Relaxed surfaces of MgBeNH (P3m1)

Miller indices refer to the conventional cell with roughly a = 3.0 Å, c = 4.5 Å. A slab's termination, or an adsorbate's site, needn't be the most stable one. Unless it was free, the lattice is the bulk crystal's, which may come from another functional.

A (0001) slab (3 Be, 3 H, 3 Mg and 3 N atoms), relaxed in r2SCAN with the first 4 atoms held:
12
Lattice="2.9079 0 0 -1.4539 2.5183 0 0 0 26.3707" pbc="T T F"
Be 0 1.679 11.72
N 1.454 0.839 12.256
Mg 0 0 13.535
H 0 1.679 14.651
Be 0 1.679 7.202
N 1.454 0.839 7.598
Mg 0 0 9.011
H 0 1.679 9.981
Be 0 1.679 16.54
N 1.454 0.839 16.955
Mg 0 0 18.406
H 0 1.679 19.358

A (01-13) slab (8 Be, 8 H, 8 Mg and 8 N atoms), relaxed in r2SCAN with the first 12 atoms held:
32
Lattice="2.9079 0 0 -1.4539 8.8243 0 0 0 24.6373" pbc="T T F"
N 1.454 2.921 10.946
Be 0 1.925 10.971
H 0 7.752 11.064
Mg 1.454 6.456 11.585
N 0 5.077 12.247
Be 1.454 4.081 12.272
H 0 1.084 12.365
Mg 0 8.613 12.887
N 1.454 7.233 13.548
Be 0 6.237 13.574
H 1.454 3.24 13.666
Mg 0 1.944 14.188
H 1.454 1.148 7.061
Mg 1.454 8.817 7.638
N 0 7.41 8.392
H 0 3.463 8.466
Be 1.454 6.717 8.664
Mg 1.454 2.191 8.902
N 0 0.77 9.643
H 1.454 5.615 9.727
Be 0 8.663 9.7
Mg 0 4.259 10.26
N 1.454 0.585 14.881
H 0 5.407 14.914
Be 1.454 8.388 14.933
Mg 1.454 4.211 15.384
Be 1.454 1.817 16.073
N 0 2.709 16.165
H 1.454 7.587 16.403
Mg 0 6.328 16.966
Be 0 4.006 17.319
N 1.454 4.883 17.339

A (01-12) slab (7 Be, 7 H, 7 Mg and 7 N atoms), relaxed in r2SCAN with the first 12 atoms held:
28
Lattice="2.9079 0 0 0 6.794 0 0 0 25.1098" pbc="T T F"
H 1.454 5.09 10.54
Mg 0 3.719 10.804
Be 0 1.256 11.023
N 1.454 2.238 11.189
H 0 0.163 12.23
Mg 1.454 5.585 12.494
Be 1.454 3.122 12.713
N 0 4.104 12.879
H 1.454 2.03 13.92
Mg 0 0.658 14.184
Be 0 4.989 14.404
N 1.454 5.971 14.57
H 1.454 1.254 7.033
Mg 0 6.771 7.37
N 1.454 5.245 7.817
Be 0 4.507 7.948
H 0 3.209 8.745
Mg 1.454 1.817 9.092
Be 1.454 6.192 9.379
N 0 0.359 9.466
H 0 3.921 15.52
Mg 1.454 2.614 15.813
Be 1.454 0.107 16.155
N 0 1.088 16.236
H 1.454 5.807 17.42
Be 0 2.108 17.647
N 1.454 2.97 17.843
Mg 0 4.457 17.75
